Relaxed structures from a DFT study of the reaction Si2H6(g) → Si2H5* + H* (dissociative adsorption; Si2H5 goes to the Ge atom and H to the Ga atom) at the two atoms of one dimer (bare Ge and bare Ga) on clean Ge(001)-2×1

They can include metastable forms and reference structures, such as a clean host or a free molecule. Learned potentials proposed many of the starting structures, and made any amorphous part.

A slab (GaGe111H38Si2, net moment 1 μB), relaxed in r2SCAN+rVV10 with the first 64 atoms held:
152
Lattice="16.001 0 0 0 16.001 0 0 0 27.5" pbc="T T F"
H 2 0.829 6
H 6 0.829 6
H 10.001 0.829 6
H 14.001 0.829 6
H 2 3.171 6
H 6 3.171 6
H 10.001 3.171 6
H 14.001 3.171 6
H 2 4.829 6
H 6 4.829 6
H 10.001 4.829 6
H 14.001 4.829 6
H 2 7.171 6
H 6 7.171 6
H 10.001 7.171 6
H 14.001 7.171 6
H 2 8.83 6
H 6 8.83 6
H 10.001 8.83 6
H 14.001 8.83 6
H 2 11.172 6
H 6 11.172 6
H 10.001 11.172 6
H 14.001 11.172 6
H 2 12.83 6
H 6 12.83 6
H 10.001 12.83 6
H 14.001 12.83 6
H 2 15.172 6
H 6 15.172 6
H 10.001 15.172 6
H 14.001 15.172 6
Ge 2 2 7
Ge 6 2 7
Ge 10.001 2 7
Ge 14.001 2 7
Ge 2 6 7
Ge 6 6 7
Ge 10.001 6 7
Ge 14.001 6 7
Ge 2 10.001 7
Ge 6 10.001 7
Ge 10.001 10.001 7
Ge 14.001 10.001 7
Ge 2 14.001 7
Ge 6 14.001 7
Ge 10.001 14.001 7
Ge 14.001 14.001 7
Ge 0 2 8.414
Ge 4 2 8.414
Ge 8.001 2 8.414
Ge 12.001 2 8.414
Ge 0 6 8.414
Ge 4 6 8.414
Ge 8.001 6 8.414
Ge 12.001 6 8.414
Ge 0 10.001 8.414
Ge 4 10.001 8.414
Ge 8.001 10.001 8.414
Ge 12.001 10.001 8.414
Ge 0 14.001 8.414
Ge 4 14.001 8.414
Ge 8.001 14.001 8.414
Ge 12.001 14.001 8.414
Ge 4.059 0 9.82
Ge 7.984 0 9.822
Ge 12.062 0 9.819
Ge 15.98 0.002 9.822
Ge 4.018 3.997 9.823
Ge 7.953 4.002 9.833
Ge 12.016 4.003 9.819
Ge 15.947 3.996 9.817
Ge 4.067 8.001 9.825
Ge 7.987 8.001 9.834
Ge 12.042 8 9.832
Ge 15.982 8.001 9.83
Ge 4.018 12.003 9.822
Ge 7.952 11.999 9.832
Ge 12.015 11.997 9.818
Ge 15.945 12.005 9.816
Ge 2.025 0.006 11.136
Ge 10.032 0 11.135
Ge 1.972 3.999 11.143
Ge 2.033 8.004 11.143
Ge 1.971 12.006 11.14
Ge 9.99 4.017 11.162
Ge 10.02 8.001 11.182
Ge 9.989 11.982 11.161
Ge 6.023 0 11.324
Ge 14.024 0 11.328
Ge 5.972 3.998 11.327
Ge 13.978 3.985 11.307
Ge 6.026 8 11.34
Ge 14.012 8 11.328
Ge 5.972 12.002 11.325
Ge 13.976 12.015 11.305
Ge 1.991 1.998 12.536
Ge 9.996 2.003 12.516
Ge 1.997 6.001 12.529
Ge 1.998 10.008 12.533
Ge 1.986 14.011 12.523
Ge 9.995 13.996 12.512
Ge 9.969 6.007 12.584
Ge 9.97 9.994 12.586
Ge 5.995 1.996 12.786
Ge 13.979 2 12.787
Ge 6 5.988 12.794
Ge 14.012 5.977 12.76
Ge 6 10.013 12.792
Ge 14.014 10.023 12.758
Ge 5.993 14.003 12.783
Ge 13.979 13.999 12.785
Ge 11.895 1.824 14.134
Ge 3.904 1.874 14.129
Ge 0.066 2.134 14.12
Ge 8.107 2.114 14.082
Ge 0.082 5.864 14.117
Ge 3.91 6.128 14.119
Ge 3.915 9.868 14.123
Ge 0.082 10.132 14.119
Ge 0.067 13.859 14.116
Ge 8.105 13.886 14.075
Ge 3.893 14.122 14.108
Ge 11.895 14.175 14.128
Ge 8.061 5.902 14.156
Ge 11.973 5.969 14.152
Ge 11.977 10.027 14.153
Ge 8.059 10.096 14.157
Ge 10.932 3.918 14.896
Ge 3.006 4.005 14.916
Ge 0.973 7.998 14.903
Ge 3.006 11.991 14.913
Ge 10.941 12.08 14.891
Ge 0.93 15.995 14.909
Ga 10.949 7.999 15.003
Ge 8.943 15.998 15.029
Ge 8.519 7.999 15.371
H 6.062 0.125 15.473
Ge 0.612 3.998 15.738
Ge 8.56 3.978 15.713
Ge 3.364 7.998 15.73
Ge 0.612 11.998 15.739
Ge 8.569 12.024 15.704
Ge 3.32 15.991 15.71
Ge 11.4 15.997 15.802
H 8.071 15.912 16.749
H 5.473 12.972 16.861
Si 6.51 15.959 16.871
H 6.271 1.198 17.649
Si 5.828 13.968 17.905
H 4.641 14.26 18.745
H 6.923 13.441 18.754

A slab (GaGe111H38Si2, net moment 1 μB), relaxed in r2SCAN+rVV10 with the first 64 atoms held:
152
Lattice="16.001 0 0 0 16.001 0 0 0 27.5" pbc="T T F"
H 2 0.829 6
H 6 0.829 6
H 10.001 0.829 6
H 14.001 0.829 6
H 2 3.171 6
H 6 3.171 6
H 10.001 3.171 6
H 14.001 3.171 6
H 2 4.829 6
H 6 4.829 6
H 10.001 4.829 6
H 14.001 4.829 6
H 2 7.171 6
H 6 7.171 6
H 10.001 7.171 6
H 14.001 7.171 6
H 2 8.83 6
H 6 8.83 6
H 10.001 8.83 6
H 14.001 8.83 6
H 2 11.172 6
H 6 11.172 6
H 10.001 11.172 6
H 14.001 11.172 6
H 2 12.83 6
H 6 12.83 6
H 10.001 12.83 6
H 14.001 12.83 6
H 2 15.172 6
H 6 15.172 6
H 10.001 15.172 6
H 14.001 15.172 6
Ge 2 2 7
Ge 6 2 7
Ge 10.001 2 7
Ge 14.001 2 7
Ge 2 6 7
Ge 6 6 7
Ge 10.001 6 7
Ge 14.001 6 7
Ge 2 10.001 7
Ge 6 10.001 7
Ge 10.001 10.001 7
Ge 14.001 10.001 7
Ge 2 14.001 7
Ge 6 14.001 7
Ge 10.001 14.001 7
Ge 14.001 14.001 7
Ge 0 2 8.414
Ge 4 2 8.414
Ge 8.001 2 8.414
Ge 12.001 2 8.414
Ge 0 6 8.414
Ge 4 6 8.414
Ge 8.001 6 8.414
Ge 12.001 6 8.414
Ge 0 10.001 8.414
Ge 4 10.001 8.414
Ge 8.001 10.001 8.414
Ge 12.001 10.001 8.414
Ge 0 14.001 8.414
Ge 4 14.001 8.414
Ge 8.001 14.001 8.414
Ge 12.001 14.001 8.414
Ge 4.061 0 9.821
Ge 7.985 0 9.823
Ge 12.062 0.001 9.82
Ge 15.984 -0.001 9.822
Ge 4.017 3.998 9.822
Ge 7.949 4.002 9.832
Ge 12.011 4.002 9.821
Ge 15.944 3.997 9.814
Ge 4.067 8 9.824
Ge 7.986 8.001 9.834
Ge 12.043 8 9.831
Ge 15.983 8.001 9.829
Ge 4.018 12.003 9.822
Ge 7.95 11.999 9.832
Ge 12.016 11.998 9.819
Ge 15.947 12.005 9.816
Ge 2.028 -0.002 11.138
Ge 10.032 0.001 11.138
Ge 1.969 3.999 11.137
Ge 2.033 8.001 11.143
Ge 1.973 12.003 11.142
Ge 9.982 4.012 11.166
Ge 10.02 8 11.18
Ge 9.987 11.984 11.16
Ge 6.024 0.001 11.326
Ge 14.027 0 11.325
Ge 5.97 3.999 11.327
Ge 13.977 3.988 11.304
Ge 6.027 8.001 11.34
Ge 14.014 8.003 11.327
Ge 5.972 12.003 11.328
Ge 13.979 12.016 11.305
Ge 1.987 1.998 12.524
Ge 9.983 1.999 12.53
Ge 1.998 5.997 12.529
Ge 1.998 10.003 12.531
Ge 1.997 14.004 12.532
Ge 9.995 13.997 12.515
Ge 9.97 6.006 12.583
Ge 9.971 9.994 12.584
Ge 5.989 1.997 12.786
Ge 13.984 2.002 12.78
Ge 5.998 5.988 12.794
Ge 14.017 5.98 12.757
Ge 5.999 10.013 12.792
Ge 14.015 10.025 12.759
Ge 5.995 14.006 12.789
Ge 13.988 14.001 12.785
Ge 11.903 1.829 14.125
Ge 3.896 1.874 14.114
Ge 0.069 2.138 14.114
Ge 8.084 2.116 14.108
Ge 0.084 5.867 14.118
Ge 11.977 5.975 14.147
Ge 3.911 6.13 14.121
Ge 3.912 9.873 14.12
Ge 0.083 10.136 14.118
Ge 0.075 13.867 14.118
Ge 8.102 13.88 14.086
Ge 3.907 14.131 14.132
Ge 11.902 14.175 14.123
Ge 8.061 5.901 14.156
Ge 11.975 10.034 14.15
Ge 8.061 10.101 14.155
Ge 0.95 0.005 14.897
Ge 10.947 3.922 14.891
Ge 3.006 4.004 14.911
Ge 0.973 8.001 14.902
Ge 3.009 11.998 14.914
Ge 10.939 12.086 14.896
Ga 10.952 8.004 15.002
Ge 8.945 15.997 15.007
Ge 8.52 8.001 15.364
Ge 3.331 0.01 15.719
Ge 0.612 3.999 15.736
Ge 8.578 3.986 15.718
Ge 3.365 8.002 15.729
Ge 0.616 12.002 15.737
Ge 8.565 12.021 15.716
Ge 11.394 0.002 15.778
H 6.161 14.958 16.482
H 5.611 2.604 16.697
H 8.274 0.063 16.847
Si 6.89 15.793 17.463
Si 5.905 1.859 17.947
H 4.649 1.617 18.699
H 7.195 15.001 18.681
H 6.846 2.638 18.789

A slab (GaGe111H38Si2, net moment 1 μB), relaxed in r2SCAN+rVV10 with the first 64 atoms held:
152
Lattice="16.001 0 0 0 16.001 0 0 0 27.5" pbc="T T F"
H 2 0.829 6
H 6 0.829 6
H 10.001 0.829 6
H 14.001 0.829 6
H 2 3.171 6
H 6 3.171 6
H 10.001 3.171 6
H 14.001 3.171 6
H 2 4.829 6
H 6 4.829 6
H 10.001 4.829 6
H 14.001 4.829 6
H 2 7.171 6
H 6 7.171 6
H 10.001 7.171 6
H 14.001 7.171 6
H 2 8.83 6
H 6 8.83 6
H 10.001 8.83 6
H 14.001 8.83 6
H 2 11.172 6
H 6 11.172 6
H 10.001 11.172 6
H 14.001 11.172 6
H 2 12.83 6
H 6 12.83 6
H 10.001 12.83 6
H 14.001 12.83 6
H 2 15.172 6
H 6 15.172 6
H 10.001 15.172 6
H 14.001 15.172 6
Ge 2 2 7
Ge 6 2 7
Ge 10.001 2 7
Ge 14.001 2 7
Ge 2 6 7
Ge 6 6 7
Ge 10.001 6 7
Ge 14.001 6 7
Ge 2 10.001 7
Ge 6 10.001 7
Ge 10.001 10.001 7
Ge 14.001 10.001 7
Ge 2 14.001 7
Ge 6 14.001 7
Ge 10.001 14.001 7
Ge 14.001 14.001 7
Ge 0 2 8.414
Ge 4 2 8.414
Ge 8.001 2 8.414
Ge 12.001 2 8.414
Ge 0 6 8.414
Ge 4 6 8.414
Ge 8.001 6 8.414
Ge 12.001 6 8.414
Ge 0 10.001 8.414
Ge 4 10.001 8.414
Ge 8.001 10.001 8.414
Ge 12.001 10.001 8.414
Ge 0 14.001 8.414
Ge 4 14.001 8.414
Ge 8.001 14.001 8.414
Ge 12.001 14.001 8.414
Ge 4.063 0.001 9.819
Ge 7.984 0.004 9.82
Ge 12.062 0 9.824
Ge 15.987 0 9.825
Ge 4.015 3.998 9.822
Ge 7.947 4.002 9.83
Ge 12.011 3.999 9.825
Ge 15.945 3.996 9.816
Ge 4.065 8.001 9.824
Ge 7.985 8 9.83
Ge 12.044 8.002 9.832
Ge 15.982 8.001 9.829
Ge 4.019 12 9.819
Ge 7.949 11.998 9.828
Ge 12.013 12.001 9.823
Ge 15.947 12.004 9.816
Ge 2.034 0 11.14
Ge 10.026 0.005 11.139
Ge 1.97 3.996 11.142
Ge 2.031 8.001 11.144
Ge 1.975 11.997 11.136
Ge 9.978 4.013 11.167
Ge 10.017 8.005 11.175
Ge 9.979 11.99 11.16
Ge 6.028 0.003 11.322
Ge 5.97 4.001 11.324
Ge 13.98 3.983 11.31
Ge 6.027 8 11.336
Ge 14.014 8.004 11.331
Ge 5.972 12 11.32
Ge 13.981 12.015 11.308
Ge 14.03 15.998 11.33
Ge 1.998 1.997 12.535
Ge 9.997 1.998 12.542
Ge 1.997 5.998 12.529
Ge 2 10.003 12.534
Ge 2.009 13.996 12.52
Ge 10.001 14.01 12.518
Ge 9.97 6.011 12.578
Ge 9.978 9.996 12.576
Ge 5.993 2 12.782
Ge 14 1.995 12.791
Ge 5.999 5.989 12.791
Ge 14.02 5.978 12.76
Ge 6.008 10.011 12.786
Ge 14.019 10.027 12.766
Ge 6.006 14.003 12.773
Ge 14.004 13.998 12.791
Ge 11.92 1.823 14.143
Ge 3.912 1.875 14.128
Ge 0.083 2.128 14.132
Ge 8.073 2.119 14.128
Ge 0.087 5.866 14.122
Ge 8.063 5.897 14.148
Ge 11.975 5.957 14.14
Ge 3.911 6.13 14.118
Ge 3.922 9.869 14.114
Ge 11.96 10.022 14.129
Ge 0.088 10.138 14.129
Ge 8.072 10.116 14.145
Ge 0.102 13.872 14.11
Ge 8.085 13.865 14.112
Ge 3.923 14.139 14.115
Ge 11.896 14.149 14.096
Ge 0.991 0 14.913
Ge 10.947 3.909 14.906
Ge 3.007 4.005 14.912
Ge 0.977 8.001 14.906
Ge 3.043 12.005 14.899
Ge 8.974 15.992 14.905
Ga 10.972 7.99 15.009
Ge 10.98 12.071 15.004
Ge 8.536 8.004 15.332
Ge 3.382 0 15.738
Ge 0.617 4 15.743
Ge 8.575 3.996 15.733
Ge 3.37 8.003 15.728
Ge 0.659 12.013 15.725
Ge 11.359 15.968 15.739
Ge 8.54 12.007 15.761
H 13.799 11.101 16.647
H 14.41 14.754 16.659
H 11.707 12.264 16.881
Si 13.06 12.012 17.551
Si 14.123 14.061 17.94
H 15.394 13.79 18.658
H 12.719 11.298 18.808
H 13.245 14.905 18.787

A slab (GaGe111H32, net moment 1 μB), relaxed in r2SCAN+rVV10 with the first 64 atoms held:
144
Lattice="16.001 0 0 0 16.001 0 0 0 27.5" pbc="T T F"
H 2 0.829 6
H 6 0.829 6
H 10.001 0.829 6
H 14.001 0.829 6
H 2 3.171 6
H 6 3.171 6
H 10.001 3.171 6
H 14.001 3.171 6
H 2 4.829 6
H 6 4.829 6
H 10.001 4.829 6
H 14.001 4.829 6
H 2 7.171 6
H 6 7.171 6
H 10.001 7.171 6
H 14.001 7.171 6
H 2 8.83 6
H 6 8.83 6
H 10.001 8.83 6
H 14.001 8.83 6
H 2 11.172 6
H 6 11.172 6
H 10.001 11.172 6
H 14.001 11.172 6
H 2 12.83 6
H 6 12.83 6
H 10.001 12.83 6
H 14.001 12.83 6
H 2 15.172 6
H 6 15.172 6
H 10.001 15.172 6
H 14.001 15.172 6
Ge 2 2 7
Ge 6 2 7
Ge 10.001 2 7
Ge 14.001 2 7
Ge 2 6 7
Ge 6 6 7
Ge 10.001 6 7
Ge 14.001 6 7
Ge 2 10.001 7
Ge 6 10.001 7
Ge 10.001 10.001 7
Ge 14.001 10.001 7
Ge 2 14.001 7
Ge 6 14.001 7
Ge 10.001 14.001 7
Ge 14.001 14.001 7
Ge 0 2 8.414
Ge 4 2 8.414
Ge 8.001 2 8.414
Ge 12.001 2 8.414
Ge 0 6 8.414
Ge 4 6 8.414
Ge 8.001 6 8.414
Ge 12.001 6 8.414
Ge 0 10.001 8.414
Ge 4 10.001 8.414
Ge 8.001 10.001 8.414
Ge 12.001 10.001 8.414
Ge 0 14.001 8.414
Ge 4 14.001 8.414
Ge 8.001 14.001 8.414
Ge 12.001 14.001 8.414
Ge 4.062 0 9.821
Ge 7.986 0 9.824
Ge 12.066 0 9.822
Ge 15.988 0 9.824
Ge 4.015 3.998 9.82
Ge 7.947 4.002 9.83
Ge 12.012 3.999 9.824
Ge 15.946 3.996 9.815
Ge 4.065 8 9.823
Ge 7.985 8.001 9.832
Ge 12.045 8 9.83
Ge 15.982 8.001 9.828
Ge 4.015 12.002 9.82
Ge 7.947 11.999 9.83
Ge 12.012 12.001 9.824
Ge 15.945 12.005 9.815
Ge 2.033 0.001 11.143
Ge 10.034 0 11.141
Ge 1.971 3.999 11.14
Ge 2.031 8.001 11.141
Ge 1.971 12.002 11.14
Ge 9.977 4.012 11.164
Ge 10.021 8 11.175
Ge 9.978 11.987 11.163
Ge 6.026 0 11.325
Ge 14.031 0 11.329
Ge 5.969 4.001 11.323
Ge 13.98 3.985 11.308
Ge 6.025 8 11.337
Ge 14.015 8.001 11.327
Ge 5.969 12 11.323
Ge 13.98 12.017 11.308
Ge 1.999 2.001 12.532
Ge 9.996 1.996 12.535
Ge 1.998 5.999 12.528
Ge 1.999 10.003 12.529
Ge 1.999 14.001 12.53
Ge 9.997 14.003 12.532
Ge 9.968 6.007 12.578
Ge 9.969 9.993 12.58
Ge 5.991 2 12.781
Ge 14.001 2 12.789
Ge 5.996 5.989 12.79
Ge 14.02 5.978 12.759
Ge 5.997 10.012 12.789
Ge 14.019 10.024 12.758
Ge 5.992 14.001 12.782
Ge 14.002 14.002 12.791
Ge 11.916 1.839 14.132
Ge 3.911 1.873 14.127
Ge 0.086 2.128 14.127
Ge 8.073 2.119 14.121
Ge 0.087 5.864 14.119
Ge 8.06 5.903 14.147
Ge 11.976 5.972 14.142
Ge 3.91 6.131 14.118
Ge 3.911 9.872 14.118
Ge 11.977 10.033 14.144
Ge 0.086 10.135 14.119
Ge 8.06 10.096 14.147
Ge 0.088 13.87 14.126
Ge 8.075 13.88 14.119
Ge 3.91 14.13 14.126
Ge 11.915 14.165 14.131
Ge 0.987 -0.001 14.912
Ge 8.978 0 14.916
Ge 10.943 3.924 14.9
Ge 3.013 4.004 14.912
Ge 0.976 8 14.902
Ge 3.013 11.999 14.911
Ge 10.943 12.081 14.901
Ga 10.951 8.003 14.995
Ge 8.521 8 15.359
Ge 3.377 0.001 15.74
Ge 0.62 3.999 15.74
Ge 8.568 3.999 15.725
Ge 3.367 8.002 15.729
Ge 0.621 12 15.74
Ge 8.567 12.002 15.726
Ge 11.369 0.001 15.755
